Relaxed structures from a DFT study of N on Sb's site at the antiphase boundary on (110) in GaSb (F-43m)

They can include metastable forms, forms that only their symmetry keeps from distorting, and reference structures, such as a clean host or a free molecule. Many lattices were held, and may come from another functional. Learned potentials proposed many of the starting structures, and made any amorphous part.

A periodic cell with the fault and a point defect at one site (64 Ga, 1 N and 63 Sb atoms), relaxed in r2SCAN:
128
Lattice="8.673 -6.1327 0 8.673 6.1327 0 0 0 34.7238" pbc="T T T"
Ga 6.484 -3.066 1.14
Sb 4.344 -1.494 1.12
Sb 8.661 -1.525 1.131
Sb 13.023 -1.525 1.131
Ga 6.527 3.066 1.141
Ga 10.842 3.106 1.117
Sb 8.667 4.639 1.12
Ga 10.842 -3.036 1.219
Ga 8.66 -6.088 3.291
Ga 4.352 0.045 3.291
Ga 8.715 -0.026 3.32
Ga 12.97 -0.026 3.32
Sb 6.556 1.563 3.342
Sb 10.843 1.559 3.282
Sb 15.129 1.563 3.342
Sb 10.843 -4.583 3.423
Ga 10.843 3.168 5.397
Ga 6.464 -2.936 5.478
Sb 8.747 -1.594 5.506
Sb 12.94 -1.594 5.506
Sb 4.277 -1.368 5.518
Ga 6.55 3.197 5.478
Sb 8.736 4.765 5.518
Ga 10.844 -3.346 5.853
Sb 6.65 -4.631 7.506
N 10.846 -4.564 7.538
Sb 6.366 1.502 7.506
Sb 10.844 1.505 7.48
Ga 8.615 -0.033 7.648
Ga 13.072 -0.033 7.647
Ga 0.491 0.297 7.675
Ga 3.853 0.296 7.675
Sb 10.844 -3.271 9.389
Ga 8.687 -1.545 9.533
Ga 13.001 -1.545 9.533
Ga 4.193 -1.312 9.565
Ga 8.821 4.821 9.564
Sb 6.404 -2.913 9.728
Sb 6.61 3.22 9.728
Sb 10.843 3.106 9.815
Sb 8.706 -0.109 11.823
Sb 12.98 -0.109 11.823
Ga 2.17 1.468 11.755
Ga 6.574 1.515 11.824
Ga 15.112 1.515 11.824
Sb 4.369 -0.004 11.871
Sb 17.316 -0.004 11.871
Ga 10.843 1.45 11.91
Sb 10.842 -3.099 13.948
Sb 6.489 -3.117 14.03
Ga 4.349 -1.55 14.046
Ga 8.664 -1.577 14.031
Ga 13.02 -1.577 14.031
Sb 6.522 3.016 14.03
Sb 10.842 3.05 14.035
Ga 8.662 4.583 14.046
Sb 4.336 -0.035 16.224
Sb 8.677 -0.048 16.212
Sb 13.006 -0.048 16.212
Ga 2.168 1.503 16.155
Ga 6.512 1.491 16.213
Ga 10.841 1.502 16.208
Ga 15.171 1.492 16.213
Sb 8.674 6.098 16.224
Sb 6.502 -3.111 18.391
Sb 10.841 -3.117 18.361
Ga 4.333 -1.574 18.399
Ga 8.675 -1.576 18.391
Ga 13.007 -1.576 18.391
Sb 6.507 3.022 18.391
Sb 10.841 3.017 18.397
Ga 8.676 4.559 18.399
Sb 8.673 -0.052 20.575
Sb 13.009 -0.052 20.575
Sb 4.336 -0.047 20.578
Ga 2.168 1.491 20.555
Ga 6.506 1.491 20.571
Ga 10.841 1.487 20.576
Ga 15.175 1.491 20.571
Sb 8.672 6.086 20.578
Ga 4.335 -1.606 22.74
Ga 8.672 -1.609 22.738
Ga 13.009 -1.609 22.738
Ga 8.673 4.526 22.74
Sb 6.503 -3.141 22.766
Sb 10.841 -3.141 22.758
Sb 6.506 2.992 22.766
Sb 10.841 2.993 22.767
Sb 8.672 -6.109 24.861
Sb 4.336 0.023 24.861
Sb 8.673 0.021 24.861
Sb 13.008 0.021 24.861
Ga 6.502 -4.552 25.043
Ga 10.84 -4.551 25.043
Ga 6.506 1.581 25.043
Ga 10.84 1.58 25.043
Ga 6.502 -3.136 27.028
Ga 10.841 -3.136 27.035
Ga 6.506 2.997 27.028
Ga 10.841 2.998 27.026
Sb 4.335 -1.575 27.208
Sb 8.671 -1.579 27.209
Sb 13.01 -1.579 27.209
Sb 8.673 4.557 27.208
Ga 8.673 -6.077 29.33
Sb 6.503 -4.547 29.305
Sb 10.841 -4.544 29.32
Ga 4.335 0.056 29.33
Ga 8.673 0.051 29.331
Ga 13.008 0.051 29.331
Sb 6.506 1.586 29.305
Sb 10.841 1.584 29.299
Ga 6.5 -3.04 31.497
Ga 10.841 -3.046 31.529
Sb 4.332 -1.501 31.49
Sb 8.673 -1.507 31.495
Sb 13.009 -1.507 31.495
Ga 6.509 3.092 31.497
Ga 10.841 3.086 31.491
Sb 8.677 4.632 31.49
Ga 8.675 -6.103 33.669
Sb 6.501 -4.574 33.673
Sb 10.841 -4.564 33.731
Ga 4.335 0.03 33.669
Ga 8.673 0.016 33.677
Ga 13.01 0.016 33.677
Sb 6.509 1.559 33.673
Sb 10.841 1.559 33.673

A periodic cell with the fault and a point defect at one site (64 Ga, 1 N and 63 Sb atoms), relaxed in r2SCAN:
128
Lattice="8.673 -6.1327 0 8.673 6.1327 0 0 0 34.7238" pbc="T T T"
Ga 6.497 -2.997 1.132
Ga 10.849 -2.997 1.132
Sb 8.673 4.638 1.11
Sb 4.285 -1.486 1.18
Sb 13.06 -1.486 1.18
Ga 6.545 3.055 1.158
Ga 10.8 3.056 1.157
Sb 8.673 -1.484 1.265
Ga 8.673 -6.071 3.257
Sb 6.583 -4.444 3.342
Sb 10.763 -4.444 3.342
Ga 4.294 0.13 3.329
Ga 13.052 0.13 3.329
Sb 6.572 1.48 3.346
Sb 10.775 1.481 3.346
Ga 8.673 -0.257 3.711
Ga 6.961 -2.661 5.384
Ga 10.387 -2.662 5.383
Sb 4.474 -1.458 5.42
N 8.674 -1.472 5.386
Sb 12.873 -1.458 5.42
Ga 6.436 3.147 5.397
Ga 10.91 3.148 5.397
Sb 8.673 4.669 5.423
Ga 8.674 -0.4 7.189
Sb 6.588 -4.499 7.391
Sb 10.758 -4.499 7.391
Sb 6.55 1.416 7.398
Sb 10.797 1.416 7.398
Ga 4.281 0.044 7.595
Ga 13.066 0.044 7.595
Ga 8.673 6.122 7.665
Ga 8.673 -1.527 9.431
Ga 4.27 -1.444 9.554
Ga 13.077 -1.444 9.554
Ga 8.673 4.655 9.604
Sb 6.539 3.058 9.74
Sb 10.808 3.058 9.74
Sb 6.469 -2.997 9.775
Sb 10.877 -2.997 9.775
Sb 8.674 -0.07 11.732
Sb 4.324 -0.076 11.858
Sb 13.024 -0.076 11.858
Ga 2.179 1.48 11.889
Ga 6.504 1.452 11.868
Ga 10.843 1.452 11.868
Ga 15.169 1.48 11.889
Sb 8.674 6.086 11.862
Sb 6.507 -3.106 14.047
Sb 10.841 -3.105 14.047
Ga 4.33 -1.581 14.047
Ga 8.674 -1.565 13.965
Ga 13.018 -1.581 14.047
Sb 6.511 3.01 14.033
Sb 10.837 3.01 14.033
Ga 8.674 4.561 14.043
Sb 8.674 -0.058 16.181
Sb 4.334 -0.05 16.224
Sb 13.014 -0.049 16.224
Ga 2.165 1.489 16.224
Ga 6.509 1.483 16.215
Ga 10.839 1.483 16.215
Ga 15.183 1.489 16.224
Sb 8.674 6.078 16.23
Sb 6.506 -3.118 18.403
Sb 10.843 -3.118 18.403
Ga 4.335 -1.581 18.403
Ga 8.675 -1.58 18.379
Ga 13.014 -1.581 18.403
Sb 6.507 3.009 18.399
Sb 10.842 3.009 18.399
Ga 8.675 4.547 18.409
Sb 4.336 -0.054 20.587
Sb 8.675 -0.056 20.573
Sb 13.013 -0.054 20.587
Ga 2.169 1.487 20.585
Ga 6.506 1.484 20.583
Ga 10.843 1.484 20.583
Ga 15.18 1.487 20.585
Sb 8.675 6.079 20.588
Ga 8.674 -1.607 22.748
Sb 6.506 -3.14 22.777
Sb 10.843 -3.14 22.777
Ga 4.336 -1.609 22.752
Ga 13.013 -1.609 22.752
Sb 6.507 2.988 22.777
Sb 10.842 2.988 22.777
Ga 8.674 4.523 22.752
Sb 8.674 -6.108 24.872
Sb 4.336 0.023 24.874
Sb 8.674 0.023 24.88
Sb 13.013 0.023 24.874
Ga 6.507 -4.548 25.055
Ga 10.842 -4.548 25.055
Ga 6.505 1.581 25.057
Ga 10.843 1.581 25.057
Ga 6.506 -3.129 27.039
Ga 10.841 -3.129 27.038
Ga 6.506 2.999 27.041
Ga 10.842 2.999 27.041
Sb 4.336 -1.572 27.225
Sb 8.674 -1.572 27.238
Sb 13.012 -1.572 27.225
Sb 8.674 4.558 27.219
Ga 8.673 -6.076 29.34
Sb 6.509 -4.536 29.316
Sb 10.837 -4.536 29.316
Ga 4.333 0.064 29.346
Ga 13.014 0.064 29.346
Sb 6.507 1.589 29.32
Sb 10.84 1.589 29.32
Ga 8.673 0.054 29.379
Ga 6.506 -3.027 31.506
Ga 10.84 -3.027 31.506
Sb 4.332 -1.497 31.506
Sb 13.014 -1.497 31.505
Ga 6.505 3.092 31.513
Ga 10.841 3.092 31.513
Sb 8.673 4.638 31.507
Sb 8.673 -1.488 31.566
Ga 8.673 -6.076 33.674
Sb 6.497 -4.544 33.686
Sb 10.848 -4.544 33.687
Ga 4.313 0.011 33.7
Ga 13.033 0.011 33.7
Sb 6.489 1.554 33.694
Sb 10.857 1.554 33.694
Ga 8.673 0.048 33.774

A periodic cell with the fault and a point defect at one site (64 Ga, 1 N and 63 Sb atoms), relaxed in r2SCAN:
128
Lattice="8.673 -6.1327 0 8.673 6.1327 0 0 0 34.7238" pbc="T T T"
Ga 10.842 3.144 1.089
Ga 6.456 -2.928 1.163
Sb 8.739 -1.583 1.168
Sb 12.946 -1.583 1.168
Sb 4.258 -1.36 1.171
Ga 6.555 3.205 1.163
Sb 8.753 4.773 1.171
Ga 10.842 -3.321 1.536
Ga 9.13 -5.734 3.235
Sb 6.631 -4.542 3.242
N 10.842 -4.524 3.234
Ga 8.613 0.051 3.238
Ga 13.072 0.051 3.238
Ga 3.881 0.398 3.235
Sb 6.38 1.59 3.242
Sb 10.842 1.584 3.236
Ga 10.842 -3.31 4.922
Ga 6.46 -2.893 5.293
Sb 8.749 -1.569 5.317
Sb 12.935 -1.569 5.317
Sb 4.256 -1.338 5.311
Ga 6.552 3.24 5.293
Sb 8.756 4.795 5.311
Ga 10.842 3.165 5.367
Sb 2.169 1.465 7.329
Sb 6.554 1.523 7.381
Sb 10.843 1.498 7.448
Sb 15.131 1.523 7.381
Ga 8.706 -0.1 7.595
Ga 12.979 -0.101 7.596
Ga 4.36 -0.029 7.619
Ga 8.652 6.103 7.619
Ga 4.356 -1.465 9.596
Ga 8.66 -1.501 9.583
Ga 13.025 -1.501 9.584
Ga 8.656 4.668 9.596
Sb 10.843 -3.042 9.689
Sb 6.49 -3.062 9.766
Sb 6.522 3.07 9.767
Sb 10.842 3.122 9.773
Ga 2.169 1.463 11.84
Sb 4.338 -0.07 11.872
Sb 8.68 -0.082 11.857
Sb 13.005 -0.082 11.857
Ga 6.513 1.451 11.894
Ga 10.842 1.466 11.882
Ga 15.172 1.451 11.894
Sb 8.673 6.063 11.872
Sb 10.842 -3.126 14.026
Sb 6.504 -3.119 14.052
Ga 4.334 -1.583 14.06
Ga 8.678 -1.585 14.051
Ga 13.007 -1.585 14.051
Sb 6.508 3.013 14.052
Sb 10.842 3.006 14.057
Ga 8.678 4.55 14.06
Sb 4.338 -0.056 16.239
Sb 8.674 -0.06 16.236
Sb 13.01 -0.061 16.236
Ga 2.169 1.481 16.219
Ga 6.507 1.481 16.233
Ga 10.842 1.477 16.237
Ga 15.177 1.481 16.232
Sb 8.674 6.076 16.239
Sb 6.504 -3.125 18.415
Sb 10.842 -3.126 18.409
Ga 4.336 -1.585 18.42
Ga 8.673 -1.588 18.417
Ga 13.011 -1.588 18.417
Sb 6.507 3.008 18.415
Sb 10.842 3.008 18.416
Ga 8.674 4.547 18.42
Sb 4.337 -0.055 20.6
Sb 8.674 -0.059 20.6
Sb 13.009 -0.059 20.6
Ga 2.169 1.485 20.6
Ga 6.507 1.482 20.598
Ga 10.842 1.481 20.598
Ga 15.176 1.482 20.598
Sb 8.673 6.078 20.6
Sb 6.504 -3.143 22.79
Sb 10.842 -3.144 22.802
Ga 4.336 -1.609 22.764
Ga 8.673 -1.611 22.766
Ga 13.01 -1.611 22.766
Sb 6.506 2.99 22.79
Sb 10.842 2.99 22.788
Ga 8.674 4.524 22.764
Sb 8.673 -6.107 24.885
Sb 4.337 0.026 24.885
Sb 8.673 0.022 24.887
Sb 13.009 0.022 24.887
Ga 10.841 -4.551 25.088
Ga 6.503 -4.549 25.07
Ga 6.506 1.584 25.07
Ga 10.841 1.581 25.065
Ga 10.841 3 27.047
Ga 6.501 -3.126 27.051
Ga 10.842 -3.137 27.086
Ga 6.509 3.007 27.052
Sb 4.333 -1.567 27.234
Sb 8.674 -1.574 27.238
Sb 13.009 -1.574 27.238
Sb 8.677 4.565 27.234
Sb 6.5 -4.538 29.326
Sb 6.51 1.595 29.326
Sb 10.842 1.597 29.328
Ga 8.674 -6.062 29.351
Sb 10.842 -4.529 29.386
Ga 4.336 0.071 29.351
Ga 8.674 0.058 29.358
Ga 13.009 0.058 29.358
Ga 6.482 -3.05 31.53
Sb 4.344 -1.473 31.513
Sb 8.659 -1.507 31.52
Sb 13.025 -1.507 31.52
Ga 6.528 3.083 31.53
Ga 10.842 3.125 31.507
Sb 8.667 4.66 31.513
Ga 10.842 -3.014 31.603
Ga 8.664 -6.056 33.681
Sb 6.452 -4.543 33.736
Ga 8.714 -0.005 33.709
Ga 12.97 -0.005 33.709
Ga 4.348 0.077 33.681
Sb 6.559 1.589 33.736
Sb 10.842 1.578 33.67
Sb 10.842 -4.546 33.818

A periodic cell with the fault and a point defect at one site (64 Ga, 1 N and 63 Sb atoms), relaxed in r2SCAN:
128
Lattice="8.673 -6.1327 0 8.673 6.1327 0 0 0 34.7238" pbc="T T T"
Ga 6.959 -2.67 1.07
Ga 10.388 -2.671 1.071
Sb 4.465 -1.47 1.068
N 8.673 -1.464 1.068
Sb 12.881 -1.47 1.068
Ga 6.439 3.124 1.072
Ga 10.907 3.124 1.072
Sb 8.673 4.653 1.068
Ga 8.673 -0.262 2.768
Sb 6.584 -4.428 3.136
Sb 10.763 -4.429 3.136
Ga 4.289 0.139 3.146
Ga 13.058 0.14 3.146
Sb 6.572 1.483 3.139
Sb 10.775 1.483 3.139
Ga 8.673 -6.057 3.217
Sb 8.674 -1.463 5.221
Ga 6.493 -2.964 5.333
Ga 10.855 -2.964 5.333
Sb 4.281 -1.456 5.307
Sb 13.067 -1.456 5.306
Ga 6.548 3.086 5.304
Ga 10.8 3.086 5.304
Sb 8.674 4.664 5.372
Sb 2.178 1.514 7.438
Sb 6.492 1.478 7.431
Sb 10.856 1.478 7.431
Sb 15.171 1.514 7.438
Ga 8.674 -0.059 7.532
Ga 4.315 -0.084 7.607
Ga 13.033 -0.085 7.607
Ga 8.674 6.095 7.632
Ga 8.674 -1.49 9.536
Ga 4.332 -1.486 9.601
Ga 13.017 -1.486 9.601
Ga 8.675 4.653 9.601
Sb 6.504 -3.036 9.788
Sb 10.844 -3.036 9.788
Sb 6.509 3.084 9.777
Sb 10.84 3.084 9.777
Sb 8.674 -0.082 11.835
Sb 4.336 -0.074 11.875
Sb 13.013 -0.074 11.875
Ga 2.167 1.458 11.905
Ga 6.51 1.453 11.898
Ga 10.839 1.453 11.898
Ga 15.181 1.458 11.905
Sb 8.674 6.054 11.882
Ga 8.674 -1.581 14.045
Sb 6.506 -3.12 14.066
Sb 10.842 -3.12 14.066
Ga 4.335 -1.583 14.065
Ga 13.013 -1.583 14.065
Sb 6.507 3.007 14.064
Sb 10.841 3.007 14.064
Ga 8.674 4.547 14.072
Sb 4.336 -0.058 16.249
Sb 8.674 -0.059 16.239
Sb 13.012 -0.058 16.249
Ga 2.168 1.482 16.248
Ga 6.506 1.479 16.246
Ga 10.842 1.479 16.246
Ga 15.18 1.482 16.248
Sb 8.674 6.075 16.252
Sb 6.505 -3.122 18.428
Sb 10.842 -3.122 18.428
Ga 4.335 -1.585 18.43
Ga 8.674 -1.584 18.429
Ga 13.012 -1.585 18.431
Sb 6.506 3.007 18.428
Sb 10.841 3.007 18.428
Ga 8.674 4.546 18.432
Sb 4.335 -0.056 20.613
Sb 8.674 -0.056 20.619
Sb 13.012 -0.056 20.613
Ga 2.169 1.485 20.61
Ga 6.505 1.483 20.612
Ga 10.842 1.482 20.612
Ga 15.179 1.485 20.61
Sb 8.674 6.078 20.611
Sb 6.504 -3.139 22.801
Sb 10.843 -3.139 22.801
Ga 4.334 -1.607 22.78
Ga 8.673 -1.608 22.792
Ga 13.013 -1.607 22.78
Sb 6.506 2.989 22.804
Sb 10.841 2.989 22.804
Ga 8.673 4.523 22.774
Sb 8.673 -6.11 24.894
Sb 4.333 0.03 24.9
Sb 8.673 0.017 24.931
Sb 13.014 0.03 24.9
Ga 6.51 -4.544 25.078
Ga 10.837 -4.544 25.078
Ga 6.508 1.581 25.083
Ga 10.839 1.581 25.083
Ga 6.508 -3.12 27.058
Ga 10.838 -3.12 27.058
Ga 6.506 3 27.065
Ga 10.84 3 27.065
Sb 4.333 -1.572 27.245
Sb 13.013 -1.572 27.245
Sb 8.673 4.567 27.248
Sb 8.673 -1.567 27.302
Sb 6.497 -4.516 29.336
Sb 10.849 -4.516 29.336
Sb 6.49 1.579 29.342
Sb 10.855 1.579 29.342
Ga 8.673 -6.043 29.354
Ga 4.314 0.044 29.377
Ga 13.032 0.043 29.377
Ga 8.673 0.078 29.453
Ga 6.494 -2.99 31.517
Ga 10.851 -2.99 31.516
Ga 6.546 3.059 31.541
Ga 10.799 3.059 31.541
Sb 8.673 4.645 31.498
Sb 4.282 -1.478 31.565
Sb 13.063 -1.478 31.565
Sb 8.673 -1.48 31.652
Ga 8.673 -6.055 33.644
Sb 6.584 -4.427 33.729
Sb 10.762 -4.427 33.729
Ga 4.289 0.142 33.715
Ga 13.057 0.142 33.715
Sb 6.571 1.486 33.728
Sb 10.774 1.486 33.728
Ga 8.673 -0.255 34.099
